Relaxed surfaces of LiBaTeI (P-3m1)

Miller indices refer to the conventional cell with roughly a = 4.8 Å, c = 15.2 Å. A slab's termination, or an adsorbate's site, needn't be the most stable one. Unless it was free, the lattice is the bulk crystal's, which may come from another functional.

A (0001) slab (2 Ba, 2 I, 2 Li and 2 Te atoms), relaxed in r2SCAN+rVV10:
8
Lattice="4.8587 0 0 -2.4294 4.2078 0 0 0 27.5393" pbc="T T F"
I 0 2.805 7.9
Ba 0 0 9.844
Te 2.429 1.403 11.928
Li 0 2.805 12.821
Li 2.429 1.403 14.718
Te 0 2.805 15.611
Ba 0 0 17.695
I 2.429 1.403 19.639

A (0001) slab (4 Ba, 4 I, 4 Li and 4 Te atoms), relaxed in r2SCAN+rVV10 with the first 10 atoms held:
16
Lattice="4.8587 0 0 -2.4294 4.2078 0 0 0 42.5903" pbc="T T F"
Li 0 2.805 12.821
Li 2.429 1.403 14.718
Te 0 2.805 15.611
Ba 0 0 17.695
I 2.429 1.403 19.639
I 0 2.805 22.951
Ba 0 0 24.895
Te 2.429 1.403 26.979
Li 0 2.805 27.872
Li 2.429 1.403 29.769
I 0 2.805 7.9
Ba 0 0 9.844
Te 2.429 1.403 11.928
Te 0 2.805 30.662
Ba 0 0 32.746
I 2.429 1.403 34.69
